Relaxed point defects in Sr3W2O9 (C2/c)

Each is one defect in a periodic cell, named by the atoms that it adds and removes. Nearby atoms may have rearranged, and its site needn't be the most stable one. Unless it was free, the lattice is the bulk crystal's, which may come from another functional.

One interstitial Br atom (BrO54Sr18W12, charge -1), loosely relaxed in r2SCAN:
85
Lattice="9.6663 0 0.0323 4.8331 8.3768 0.0162 -3.1776 0 13.4064" pbc="T T T"
Sr 5.732 1.337 0.694
Sr 5.449 7.093 0.835
Sr 10.434 4.124 1.011
O 10.605 6.927 1.042
Br 7.973 5.825 1.144
O 8.018 0.033 1.245
O 3.524 0.261 1.161
O 0.85 1.245 1.162
O 5.691 4.046 1.185
O 3.363 5.685 1.209
O 3.071 2.909 1.252
O 8.099 2.79 1.425
W 2.477 1.401 2.055
W 12.049 6.971 2.099
W 6.972 3.787 2.493
O 5.549 2.418 2.862
O 6.406 7.971 3.088
O 1.316 2.82 3.24
Sr 9.007 1.236 3.334
O 11.323 5.592 3.317
O 11.137 8.349 3.325
Sr 3.878 4.203 3.397
O 8.881 4.482 3.395
O 3.948 7.043 3.467
O 6.246 5.231 3.552
Sr 8.919 7.111 3.591
O 3.443 1.363 3.652
O 7.344 2.766 4.103
W 5.822 1.426 4.642
W 10.371 4.168 4.605
W 5.655 6.997 4.604
O 0.323 0.14 5.437
O 2.384 4.052 5.404
O 4.8 0.157 5.542
O 5.055 2.854 5.481
O 7.269 6.855 5.465
O 7.284 0.956 5.615
O 9.552 2.93 5.612
O 9.837 5.671 5.557
O 4.729 5.758 5.601
Sr 12.079 6.875 5.792
Sr 2.53 1.47 5.911
Sr 7.317 4.343 5.936
Sr -0.789 1.378 7.468
Sr 4.091 4.242 7.498
Sr 9.007 7.053 7.56
O 6.7 2.721 7.839
O 1.861 5.49 7.848
O 4.149 1.671 7.912
O 1.442 2.724 7.924
O 4.166 7.236 7.917
O 6.748 8.272 7.87
O 8.969 4.458 7.986
O 6.318 5.528 7.968
O 11.193 8.351 7.992
W 5.735 1.487 8.775
W 0.901 4.234 8.769
W 5.751 7.051 8.776
O 7.543 1.372 9.939
O 2.723 4.08 9.856
O 0.344 0.217 10.003
Sr 2.555 1.468 10.02
O 5.185 2.97 10.031
O 10.013 5.851 10.007
O 7.455 6.896 10.005
Sr 2.549 7.061 10.008
O 4.892 0.27 10.119
Sr 7.368 4.247 10.079
O 0.09 3.142 10.213
O 4.875 5.88 10.172
W -0.711 1.461 11.289
W 4.113 4.245 11.286
W 9.04 7.021 11.289
O 3.499 2.763 12.141
O 3.057 5.457 12.105
O 3.525 8.348 12.137
O 8.061 8.332 12.126
O 0.887 1.618 12.178
O 7.984 2.699 12.23
O 5.699 4.394 12.186
O 8.405 5.568 12.167
Sr 5.861 7.146 12.23
O 10.583 7.284 12.209
Sr 5.699 1.485 12.595
Sr 0.888 4.169 12.66

One interstitial Br atom (BrO54Sr18W12, charge +1), loosely relaxed in r2SCAN:
85
Lattice="9.6663 0 0.0323 4.8331 8.3768 0.0162 -3.1776 0 13.4064" pbc="T T T"
Sr 5.624 1.607 0.735
Sr 10.524 4.024 0.834
Sr 5.734 6.615 0.868
O 1.13 1.474 1.012
O 8.181 3.044 1.08
Br 9.096 0.581 1.178
O 3.572 0.139 1.312
O 5.68 4.075 1.266
O 3.36 5.715 1.252
O 12.124 8.324 1.253
O 3.204 2.852 1.388
O 7.892 5.66 1.362
O 10.381 6.471 1.407
W 2.573 1.344 2.215
W 7.294 4.135 2.164
W 11.933 6.765 2.291
O 6.497 2.468 3.25
O 6.457 8.212 3.191
Sr 4.09 4.125 3.438
O 11.437 5.281 3.443
O 1.394 2.615 3.466
O 8.723 4.18 3.533
O 6.253 5.444 3.454
Sr 8.801 6.895 3.474
O 3.889 7.095 3.458
O 3.872 1.477 3.617
O 11.036 8.063 3.608
Sr 8.83 1.447 3.818
W 5.602 6.94 4.632
W 5.657 1.334 4.712
W 10.515 4.077 4.761
O 0.218 0.064 5.514
O 5.107 2.88 5.504
O 9.854 5.611 5.505
O 7.205 6.833 5.498
O 7.221 1.176 5.616
O 2.413 3.923 5.604
O 4.659 5.714 5.574
O 4.677 0.134 5.666
O 9.525 2.887 5.721
Sr 2.437 1.342 5.929
Sr 7.284 4.237 5.931
Sr 12.071 6.968 5.918
Sr 4.025 4.218 7.598
Sr 8.895 6.991 7.641
Sr -0.753 1.38 7.655
O 4.101 1.669 7.888
O 6.692 2.689 7.88
O 1.453 2.761 7.938
O 1.767 5.526 7.865
O 6.256 5.516 7.942
O 4.092 7.191 7.948
O 6.645 8.275 7.906
O 11.121 8.325 7.949
O 8.906 4.444 7.952
W 5.685 1.447 8.739
W 0.828 4.245 8.779
W 5.686 7.002 8.803
O 0.196 0.31 9.94
O 2.579 4.179 9.936
O 7.325 1.304 10.047
Sr 2.454 1.465 10.011
O 5.063 3.066 9.958
O 7.376 6.886 9.987
O 4.745 0.279 10.093
O 0.014 3.075 10.145
Sr 7.342 4.251 10.06
O 9.867 5.795 10.059
Sr 2.449 7.022 10.054
O 4.813 5.916 10.211
W -0.701 1.39 11.311
W 4.067 4.273 11.272
W 8.887 7.039 11.345
Sr 5.702 1.619 11.991
O 7.993 2.745 12.136
O 3.439 2.776 12.094
O 0.84 1.665 12.219
O 5.639 4.406 12.203
O 3.052 5.479 12.181
O 8.258 5.587 12.241
O 10.471 7.255 12.199
O 3.554 8.309 12.211
O 7.869 8.3 12.174
Sr 0.775 4.228 12.47
Sr 5.768 6.931 12.702

One interstitial Br atom (BrO54Sr18W12, charge +3), loosely relaxed in r2SCAN:
85
Lattice="9.6663 0 0.0323 4.8331 8.3768 0.0162 -3.1776 0 13.4064" pbc="T T T"
Sr 10.553 4.193 0.533
Sr 5.624 1.386 0.884
Sr 5.606 6.949 0.854
O 3.44 0.087 1.084
O 7.851 0.077 1.127
O 5.653 3.936 1.104
O 3.346 5.661 1.135
O 0.848 1.133 1.151
O 7.827 5.657 1.2
O 2.944 2.867 1.284
O 8.356 2.98 1.276
O 10.498 6.627 1.294
W 2.437 1.273 2.01
W 7.195 4.178 2.019
W 12.118 6.99 2.041
O 6.554 2.578 3.212
O 4.102 7.099 3.21
O 6.633 8.091 3.208
Sr 8.807 1.307 3.342
O 4.061 1.42 3.283
Sr 4.086 4.091 3.359
O 6.271 5.33 3.356
Sr 8.898 7.007 3.397
O 11.218 8.212 3.357
Br 10.489 4.101 3.497
O 1.525 2.269 3.561
O 8.621 4.39 3.572
O 11.655 5.6 3.563
W 5.669 1.365 4.572
W 5.642 6.93 4.554
O 0.165 0.022 5.38
O 5.043 2.835 5.429
O 4.723 0.089 5.475
O 7.236 1.184 5.471
O 4.679 5.673 5.455
O 7.222 6.775 5.454
O 2.478 3.8 5.664
O 9.909 5.714 5.698
Sr 2.472 1.235 5.753
O 9.393 2.861 5.751
Sr 7.174 4.187 5.789
Sr 12.145 7.038 5.799
W 10.505 4.141 6.348
Sr 4.136 4.149 7.541
Sr -0.828 1.299 7.575
Sr 8.812 7.062 7.564
O 1.817 5.322 7.743
O 4.072 1.538 7.914
O 6.604 2.674 7.881
O 1.301 2.829 7.879
O 9.027 4.486 7.862
O 6.318 5.539 7.919
O 4.056 7.095 7.903
O 6.528 8.313 7.856
O 11.108 8.279 7.984
W 5.668 1.393 8.779
W 5.644 6.99 8.757
W 0.831 4.307 9.109
O 0.104 0.281 9.917
O 4.93 3.135 9.892
O 9.917 5.89 9.926
O 7.295 1.334 10.044
Sr 2.436 1.384 9.979
O 2.441 4.137 10.039
Sr 7.219 4.222 10.002
O 7.404 7.005 9.954
Sr 2.53 7.063 10.096
O 4.762 0.331 10.222
O -0.097 3.109 10.154
O 4.86 5.899 10.204
W -0.774 1.357 11.311
W 4.134 4.175 11.333
W 8.852 7.105 11.338
O 8.311 5.514 12.031
O 0.815 1.641 12.14
O 3.099 5.453 12.142
O 3.502 2.707 12.156
O 7.922 2.668 12.158
O 5.688 4.368 12.205
O 10.461 7.185 12.188
O 3.456 8.288 12.203
O 7.867 8.244 12.302
Sr 5.71 1.375 12.586
Sr 0.871 4.189 12.611
Sr 5.651 6.948 12.583

One interstitial Br atom (BrO54Sr18W12, charge +5), loosely relaxed in r2SCAN:
85
Lattice="9.6663 0 0.0323 4.8331 8.3768 0.0162 -3.1776 0 13.4064" pbc="T T T"
Sr 5.553 1.239 0.929
Sr 10.588 4.204 0.895
Sr 5.585 7.079 0.9
O 3.267 0.022 1.19
O 0.814 1.281 1.229
O 8.243 2.993 1.167
O 3.357 5.656 1.239
O 7.91 0.04 1.324
O 3.086 2.799 1.252
O 5.741 3.829 1.28
O 7.72 5.527 1.305
O 10.501 6.82 1.264
W 2.403 1.358 2.098
W 12.087 6.947 2.159
W 7.216 4.003 2.653
O 4.123 1.326 3.314
O 6.676 2.418 3.31
O 11.299 5.211 3.252
O 6.455 8.041 3.253
Sr 3.91 4.115 3.388
Sr 8.858 6.995 3.379
Sr 8.981 1.238 3.48
O 1.611 2.473 3.536
O 8.821 4.214 3.452
O 3.984 6.967 3.46
O 6.262 5.212 3.575
O 11.156 8.05 3.556
W 5.589 1.212 4.715
W 10.561 4.172 4.728
W 5.622 6.996 4.708
O 5.025 2.803 5.385
O 7.204 1.13 5.533
O 9.515 2.897 5.512
O 9.885 5.638 5.508
O 7.245 6.73 5.474
O 0.208 0.075 5.554
O 2.446 4.026 5.574
O 4.726 5.678 5.594
O 4.618 0.061 5.657
Sr 2.436 1.428 5.883
Sr 12.135 6.944 5.936
Sr 7.226 4.193 6.02
Sr 4.093 4.179 7.424
Sr -0.818 1.414 7.519
Sr 8.873 6.947 7.581
O 6.598 2.679 7.839
O 6.675 8.304 7.805
O 1.418 2.734 7.931
O 8.853 4.346 7.876
O 1.776 5.482 7.913
O 4.101 7.206 7.947
O 11.101 8.29 7.91
O 4.07 1.651 7.999
O 6.289 5.56 8.072
W 5.703 1.378 8.747
W 0.745 4.205 8.707
W 5.722 7.142 8.757
O 0.16 0.314 9.91
O 5.106 3.194 9.866
O 2.519 4.179 9.932
O 9.718 5.9 9.919
O 7.351 1.414 9.982
Sr 2.354 7.129 9.982
Sr 2.458 1.37 10.074
Sr 7.421 4.268 10.062
O 7.222 7.051 10.126
O 4.878 0.343 10.215
O 0.041 3.174 10.205
O 4.696 5.943 10.212
W 4.075 4.334 10.793
W -0.77 1.433 11.296
W 8.92 7.015 11.357
O 3.609 2.833 12.044
O 3.4 8.348 12.136
O 0.816 1.558 12.195
O 7.958 2.728 12.209
O 8.228 5.574 12.199
O 10.506 7.09 12.231
O 5.554 4.537 12.278
O 3.082 5.394 12.273
O 8.049 8.346 12.266
Sr 5.762 7.146 12.518
Sr 5.726 1.301 12.552
Sr 0.737 4.172 12.578
Br 4.087 4.204 13.428

One interstitial Br atom (BrO54Sr18W12, atomic moments summing to 0.9 μB), loosely relaxed in r2SCAN:
85
Lattice="9.6663 0 0.0323 4.8331 8.3768 0.0162 -3.1776 0 13.4064" pbc="T T T"
Sr 5.754 1.312 0.694
Sr 5.43 7.177 0.805
Sr 10.458 4.126 0.967
Br 7.882 5.793 1.108
O 10.571 6.885 1.104
O 8.004 0.025 1.236
O 3.518 0.24 1.157
O 0.879 1.289 1.172
O 3.126 2.914 1.244
O 5.749 4.078 1.188
O 3.357 5.68 1.188
O 8.136 2.802 1.424
W 2.517 1.418 2.052
W 12.068 6.95 2.1
W 7.133 3.797 2.596
O 5.614 2.578 2.761
O 6.42 8.012 3.113
O 6.278 0.051 3.269
Sr 9.056 1.207 3.314
O 1.361 2.838 3.261
Sr 3.916 4.236 3.442
O 8.898 4.483 3.38
O 11.347 5.613 3.362
O 3.952 7.045 3.448
O 3.537 1.395 3.626
O 6.293 5.246 3.56
Sr 8.926 7.098 3.559
O 7.395 2.73 4.124
W 10.423 4.162 4.643
W 5.672 6.998 4.614
W 5.808 1.386 4.652
O 0.293 0.123 5.448
O 5.076 2.864 5.435
O 2.404 4.047 5.448
O 4.782 0.148 5.542
O 7.276 6.87 5.474
O 9.569 2.925 5.609
O 4.738 5.748 5.588
O 9.837 5.662 5.55
O 7.237 0.946 5.651
Sr 2.523 1.444 5.897
Sr 12.109 6.864 5.855
Sr 7.319 4.333 5.976
Sr -0.787 1.382 7.504
Sr 4.101 4.222 7.527
Sr 8.988 7.036 7.587
O 6.687 2.712 7.845
O 4.14 1.658 7.894
O 1.437 2.717 7.911
O 1.854 5.481 7.855
O 4.149 7.224 7.906
O 6.724 8.271 7.869
O 8.961 4.444 7.979
O 6.313 5.528 7.969
O 11.174 8.337 7.991
W 5.717 1.472 8.773
W 0.895 4.219 8.765
W 5.731 7.046 8.774
O 2.676 4.075 9.873
O 0.303 0.218 9.991
O 7.496 1.371 9.964
Sr 2.535 1.457 10.015
O 5.144 2.984 10.009
O 9.973 5.852 9.997
O 7.421 6.903 10.014
Sr 2.528 7.051 10.014
O 4.864 0.279 10.119
Sr 7.353 4.239 10.068
O 0.068 3.126 10.2
O 4.847 5.872 10.166
W -0.723 1.454 11.289
W 4.099 4.236 11.279
W 9.016 7.015 11.287
O 3.492 2.754 12.141
O 3.033 5.442 12.109
O 3.507 8.348 12.147
O 8.041 8.321 12.135
O 0.876 1.604 12.174
O 7.99 2.708 12.232
O 5.683 4.388 12.182
O 8.385 5.566 12.173
Sr 5.844 7.139 12.22
O 10.566 7.284 12.193
Sr 5.698 1.499 12.54
Sr 0.861 4.165 12.588

One interstitial Br atom (BrO54Sr18W12, charge +2, atomic moments summing to 0.9 μB), loosely relaxed in r2SCAN:
85
Lattice="9.6663 0 0.0323 4.8331 8.3768 0.0162 -3.1776 0 13.4064" pbc="T T T"
Sr 10.541 4.195 0.552
Sr 5.581 1.368 0.917
Sr 5.651 6.964 0.912
O 3.407 0.066 1.138
O 7.843 0.13 1.141
O 0.814 1.178 1.149
O 5.638 3.906 1.087
O 3.398 5.709 1.124
O 2.963 2.877 1.241
O 8.321 2.976 1.21
O 7.878 5.627 1.263
O 10.54 6.659 1.29
W 2.385 1.34 2.035
W 7.171 4.142 2.025
W 12.163 7.025 2.056
O 6.598 7.944 3.121
O 4.143 1.36 3.243
O 6.509 2.501 3.153
O 4.098 7.159 3.225
O 6.192 5.29 3.324
Sr 8.877 7.084 3.323
Sr 8.886 1.414 3.384
Sr 4.03 4.039 3.374
O 11.237 8.168 3.408
Br 10.301 4.446 3.456
O 11.79 5.599 3.549
O 1.687 2.085 3.584
O 8.422 4.055 3.642
W 5.671 6.924 4.521
W 5.67 1.352 4.558
O 0.222 0.021 5.381
O 5.045 2.829 5.421
O 4.683 5.668 5.439
O 7.254 6.747 5.422
O 4.718 0.098 5.49
O 7.257 1.21 5.463
O 2.488 3.824 5.627
O 9.429 2.867 5.749
Sr 12.184 7.055 5.735
Sr 2.487 1.244 5.779
Sr 7.154 4.179 5.81
O 9.946 5.767 5.767
W 10.531 4.151 6.327
Sr 4.142 4.165 7.521
Sr -0.821 1.301 7.551
Sr 8.819 7.074 7.558
O 1.843 5.307 7.766
O 4.075 1.563 7.915
O 6.618 2.678 7.892
O 1.318 2.837 7.855
O 9.03 4.488 7.861
O 6.318 5.542 7.924
O 4.062 7.11 7.891
O 6.542 8.313 7.871
O 11.108 8.29 7.984
W 5.667 1.402 8.782
W 5.642 6.994 8.762
W 0.824 4.304 9.099
O 0.093 0.27 9.916
O 4.937 3.13 9.898
O 9.908 5.881 9.933
Sr 2.428 1.391 9.996
Sr 7.219 4.231 10.015
O 7.374 6.983 9.976
O 7.274 1.319 10.058
O -0.112 3.079 10.117
O 2.418 4.12 10.066
Sr 2.522 7.064 10.094
O 4.732 0.311 10.196
O 4.822 5.878 10.177
W -0.783 1.358 11.312
W 4.131 4.189 11.333
W 8.847 7.107 11.345
O 8.321 5.514 12.044
O 0.812 1.641 12.127
O 3.505 2.714 12.144
O 7.92 2.677 12.149
O 5.692 4.393 12.197
O 3.107 5.465 12.155
O 10.457 7.207 12.181
O 3.455 8.29 12.206
O 7.859 8.25 12.299
Sr 5.69 1.385 12.616
Sr 0.876 4.2 12.633
Sr 5.643 6.964 12.655

One interstitial Br atom (BrO54Sr18W12, charge +4, atomic moments summing to 0.9 μB), loosely relaxed in r2SCAN:
85
Lattice="9.6663 0 0.0323 4.8331 8.3768 0.0162 -3.1776 0 13.4064" pbc="T T T"
Sr 10.562 4.217 0.46
Sr 5.616 6.948 0.81
Sr 5.622 1.39 0.851
O 3.43 0.08 1.076
O 7.865 0.078 1.116
O 5.663 3.954 1.108
O 0.858 1.15 1.153
O 7.834 5.649 1.193
O 3.344 5.657 1.166
O 2.954 2.875 1.287
O 8.384 2.985 1.318
O 10.501 6.648 1.295
W 2.452 1.274 1.991
W 7.2 4.177 2.016
W 12.122 7.012 2.028
O 6.559 2.603 3.223
O 6.595 8.168 3.237
O 4.038 1.446 3.286
O 4.051 7.068 3.261
Sr 8.792 1.278 3.358
Sr 4.112 4.109 3.375
Br 10.472 4.1 3.357
O 6.332 5.354 3.374
Sr 8.879 7.034 3.399
O 11.222 8.205 3.36
O 1.474 2.345 3.572
O 8.66 4.485 3.591
O 11.578 5.528 3.571
W 5.664 1.374 4.586
W 5.642 6.946 4.594
O 0.166 0.034 5.407
O 5.027 2.834 5.437
O 4.73 0.085 5.469
O 7.232 1.207 5.472
O 4.686 5.679 5.47
O 7.224 6.789 5.463
O 2.458 3.824 5.615
O 9.427 2.876 5.699
O 9.921 5.68 5.669
Sr 2.487 1.256 5.807
Sr 7.182 4.177 5.825
Sr 12.133 7.052 5.836
W 10.514 4.137 6.38
Sr -0.811 1.318 7.59
Sr 4.123 4.153 7.564
Sr 8.822 7.038 7.585
O 1.811 5.323 7.761
O 4.076 1.54 7.902
O 6.611 2.671 7.885
O 1.34 2.817 7.869
O 9.031 4.449 7.865
O 6.313 5.532 7.906
O 4.061 7.11 7.901
O 6.547 8.298 7.861
O 11.103 8.277 7.965
W 5.671 1.388 8.771
W 5.65 6.982 8.757
W 0.834 4.289 9.128
O 0.119 0.253 9.935
O 4.931 3.083 9.918
O 9.919 5.86 9.936
O 7.292 1.303 10.038
Sr 2.441 1.388 9.97
O 2.441 4.109 10.045
Sr 7.212 4.215 10.001
O 7.389 6.974 9.967
O -0.096 3.072 10.135
Sr 2.531 7.057 10.08
O 4.747 0.289 10.195
O 4.839 5.857 10.177
W -0.773 1.342 11.306
W 4.125 4.169 11.331
W 8.849 7.117 11.335
O 8.323 5.512 12.019
O 7.921 2.66 12.137
O 3.099 5.445 12.146
O 0.806 1.638 12.15
O 3.492 2.71 12.176
O 5.68 4.369 12.2
O 10.458 7.183 12.188
O 3.452 8.283 12.209
O 7.865 8.245 12.308
Sr 5.644 6.949 12.544
Sr 5.715 1.39 12.556
Sr 0.868 4.196 12.608
